Relaxed structures: Pm-3n Cr3Si(100) on Fm-3m Au(100)

2 cells of Cr3Si(100) on 5 of Au(100), with [01-1] along [01-3]; the film is strained by +2.9% and +2.9% in the plane and −1.4% along its normal. The learned potential PET-MAD placed the film on the substrate, for up to three pairs of terminations. DFT then relaxed up to 6 Å on each side of the interface, with the rest of the substrate held and the rest of the film rigid, and the same atoms of each slab alone.

The interface (30 Au, 36 Cr and 12 Si atoms), relaxed in r2SCAN+rVV10:
78
Lattice="2.9074 5.8147 0 -5.8147 2.9074 0 0 0 38.4" pbc="T T F"
Au -1.451 1.448 7.06
Au -4.358 4.355 7.06
Au -1.451 4.355 7.06
Au 1.456 4.355 7.06
Au -1.451 7.262 7.06
Au -2.906 2.9 9.097
Au 0.001 2.9 9.097
Au -2.906 5.807 9.097
Au 0.001 5.807 9.097
Au -2.906 8.715 9.097
Au -1.447 1.457 11.164
Au -4.354 4.364 11.164
Au -1.447 4.364 11.164
Au 1.46 4.364 11.164
Au -1.447 7.271 11.164
Au -0.013 0.015 13.218
Au -2.913 2.928 13.204
Au 0.018 2.898 13.205
Au -2.882 5.811 13.219
Au 0.006 5.82 13.215
Au 1.451 4.305 15.231
Au -1.441 7.341 15.232
Au -1.458 1.533 15.271
Au -1.44 4.295 15.273
Au -4.356 4.368 15.349
Au 0.003 5.821 17.182
Au -2.775 5.796 17.251
Au 2.782 5.855 17.254
Au -3.154 2.82 17.668
Au 0.253 3.011 17.666
Si -2.909 7.285 19.403
Si -1.454 2.926 19.466
Cr -1.19 5.443 19.505
Cr 1.185 6.222 19.503
Cr 0.329 1.072 19.578
Cr -3.241 4.775 19.575
Cr -3.662 2.187 20.419
Cr 0.752 3.662 20.419
Cr -1.092 1.833 21.646
Cr -1.817 4.018 21.646
Cr 2.543 5.463 21.65
Si 0 5.833 21.602
Cr -2.544 6.202 21.65
Si -4.361 4.379 21.671
Cr -3.634 2.186 22.634
Cr 0.725 3.665 22.633
Cr 0.361 1.107 23.837
Si -1.455 2.925 23.829
Cr -3.27 4.743 23.838
Cr -1.085 5.471 23.822
Cr 1.084 6.194 23.824
Si -2.909 7.287 23.832
Cr -3.636 2.197 24.933
Cr 0.725 3.65 24.933
Cr -1.089 1.827 26.032
Cr -1.821 4.026 26.034
Si -4.362 4.379 26.033
Cr 2.539 5.479 26.034
Si -0.001 5.832 26.033
Cr -2.543 6.188 26.032
Cr -3.635 2.197 27.06
Cr 0.726 3.65 27.06
Cr 0.357 1.106 28.236
Si -1.454 2.926 28.191
Cr -3.266 4.745 28.232
Cr -1.097 5.467 28.236
Cr 1.095 6.198 28.232
Si -2.908 7.287 28.191
Cr -3.632 2.198 29.386
Cr 0.729 3.651 29.386
Cr -1.117 1.938 30.395
Cr -1.776 3.918 30.395
Cr 2.585 5.372 30.395
Cr -2.57 6.3 30.395
Si -4.355 4.38 30.472
Si 0.006 5.834 30.472
Cr -3.697 2.173 31.349
Cr 0.664 3.627 31.349

The strained slab of Pm-3n Cr3Si(100) alone (36 Cr and 12 Si atoms), relaxed in r2SCAN+rVV10:
48
Lattice="2.9074 5.8147 0 -5.8147 2.9074 0 0 0 25.6" pbc="T T F"
Si -1.457 2.928 6.817
Si -2.91 7.289 6.818
Cr 0.216 1.063 7.021
Cr -3.129 4.793 7.021
Cr -1.238 5.424 7.021
Cr 1.232 6.247 7.021
Cr -3.637 2.201 7.799
Cr 0.724 3.655 7.799
Cr -1.096 1.849 9.081
Cr -1.816 4.008 9.081
Si -4.363 4.382 9.057
Cr 2.545 5.461 9.081
Si -0.002 5.835 9.057
Cr -2.55 6.21 9.081
Cr -3.636 2.201 10.055
Cr 0.725 3.655 10.055
Cr 0.367 1.113 11.257
Si -1.456 2.929 11.254
Cr -3.279 4.744 11.258
Cr -1.087 5.474 11.257
Cr 1.082 6.197 11.258
Si -2.91 7.29 11.254
Cr -3.637 2.2 12.356
Cr 0.724 3.654 12.356
Cr -1.09 1.83 13.455
Cr -1.823 4.029 13.457
Si -4.363 4.382 13.456
Cr 2.538 5.483 13.457
Si -0.002 5.836 13.456
Cr -2.544 6.191 13.455
Cr -3.636 2.2 14.483
Cr 0.725 3.654 14.483
Si -1.455 2.93 15.614
Si -2.909 7.291 15.614
Cr 0.356 1.109 15.659
Cr -3.267 4.748 15.655
Cr -1.098 5.47 15.659
Cr 1.094 6.201 15.655
Cr -3.633 2.201 16.809
Cr 0.728 3.655 16.809
Cr -1.118 1.942 17.818
Cr -1.777 3.922 17.818
Cr 2.584 5.375 17.818
Cr -2.571 6.303 17.818
Si -4.356 4.383 17.895
Si 0.005 5.837 17.895
Cr -3.698 2.176 18.772
Cr 0.663 3.63 18.772

The interface (30 Au, 36 Cr and 12 Si atoms), relaxed in r2SCAN+rVV10:
78
Lattice="2.9074 5.8147 0 -5.8147 2.9074 0 0 0 38.4" pbc="T T F"
Au -1.451 1.448 7.165
Au -4.358 4.355 7.165
Au -1.451 4.355 7.165
Au 1.456 4.355 7.165
Au -1.451 7.262 7.165
Au -2.906 2.9 9.202
Au 0.001 2.9 9.202
Au -2.906 5.807 9.202
Au 0.001 5.807 9.202
Au -2.906 8.715 9.202
Au -1.447 1.457 11.27
Au -4.354 4.364 11.27
Au -1.447 4.364 11.27
Au 1.46 4.364 11.27
Au -1.447 7.271 11.27
Au -2.881 2.964 13.242
Au 0.05 2.89 13.288
Au -0.043 5.827 13.297
Au 2.852 5.753 13.316
Au -2.89 5.831 13.492
Au -4.642 4.259 15.313
Au -1.045 7.423 15.346
Au -1.382 3.951 15.396
Au 1.238 4.674 15.451
Au -1.38 1.406 16.327
Au -2.858 5.855 16.544
Au -2.943 3.327 17.834
Au 0.564 2.669 17.862
Au -0.471 6.055 17.868
Au -2.77 8.309 17.862
Cr -1.409 1.457 19.188
Cr -2.864 5.815 19.2
Cr -4.683 3.99 20.14
Cr -1.062 7.639 20.139
Si -2.133 3.64 20.187
Si 2.201 5.08 20.196
Cr 0.363 3.384 20.346
Cr -0.293 5.337 20.349
Cr -1.419 1.454 21.253
Cr -2.872 5.814 21.267
Si 0.765 2.162 22.407
Cr -3.239 3.269 22.388
Cr -1.063 3.996 22.449
Si -0.697 6.561 22.408
Cr -2.505 8.36 22.39
Cr 1.131 4.725 22.451
Cr -1.419 1.453 23.557
Cr -2.873 5.814 23.557
Cr 0.396 3.28 24.621
Si -2.145 3.633 24.62
Cr -4.686 3.989 24.62
Si 2.216 5.087 24.62
Cr -0.325 5.442 24.62
Cr -1.058 7.641 24.621
Cr -1.42 1.453 25.721
Cr -2.873 5.814 25.721
Si 0.761 2.18 26.805
Cr -3.252 3.264 26.809
Cr -1.042 4.001 26.811
Cr 1.109 4.718 26.809
Si -0.692 6.541 26.805
Cr -2.495 8.362 26.811
Cr -1.42 1.452 27.972
Cr -2.873 5.813 27.972
Cr 0.403 3.251 28.991
Si -2.148 3.633 28.973
Cr -4.698 4.015 28.991
Si 2.213 5.087 28.973
Cr -0.337 5.469 28.991
Cr -1.051 7.612 28.991
Cr -1.422 1.453 30.239
Cr -2.876 5.814 30.239
Cr -3.368 3.226 31.017
Cr -0.93 4.037 31.014
Cr 0.994 4.68 31.017
Cr -2.384 8.398 31.014
Si 0.757 2.178 31.236
Si -0.696 6.54 31.236

The strained slab of Pm-3n Cr3Si(100) alone (36 Cr and 12 Si atoms), relaxed in r2SCAN+rVV10:
48
Lattice="2.9074 5.8147 0 -5.8147 2.9074 0 0 0 25.6" pbc="T T F"
Cr -1.523 1.421 6.82
Cr -2.791 5.844 6.821
Si -2.152 3.634 7.62
Si 2.209 5.088 7.62
Cr 0.385 3.295 7.814
Cr -4.687 3.974 7.814
Cr -0.329 5.434 7.818
Cr -1.068 7.649 7.817
Cr -1.42 1.456 8.802
Cr -2.885 5.812 8.803
Cr -3.23 3.277 9.921
Cr -1.074 3.992 9.921
Cr 1.132 4.727 9.921
Cr -2.529 8.356 9.921
Si 0.755 2.181 9.959
Si -0.699 6.542 9.967
Cr -1.421 1.454 11.099
Cr -2.884 5.813 11.1
Cr 0.389 3.28 12.146
Si -2.152 3.633 12.145
Cr -4.693 3.989 12.145
Si 2.209 5.087 12.145
Cr -0.332 5.442 12.145
Cr -1.065 7.641 12.146
Cr -1.427 1.453 13.245
Cr -2.88 5.814 13.245
Si 0.754 2.18 14.329
Cr -3.259 3.264 14.334
Cr -1.048 4.001 14.335
Cr 1.102 4.718 14.334
Si -0.699 6.541 14.329
Cr -2.502 8.362 14.335
Cr -1.427 1.452 15.497
Cr -2.88 5.813 15.497
Cr 0.396 3.251 16.516
Si -2.155 3.633 16.498
Cr -4.705 4.015 16.516
Si 2.206 5.087 16.498
Cr -0.344 5.469 16.516
Cr -1.058 7.612 16.516
Cr -1.429 1.453 17.764
Cr -2.882 5.814 17.764
Cr -3.374 3.226 18.542
Cr -0.937 4.037 18.539
Cr 0.987 4.68 18.542
Cr -2.391 8.398 18.539
Si 0.751 2.179 18.761
Si -0.703 6.54 18.761
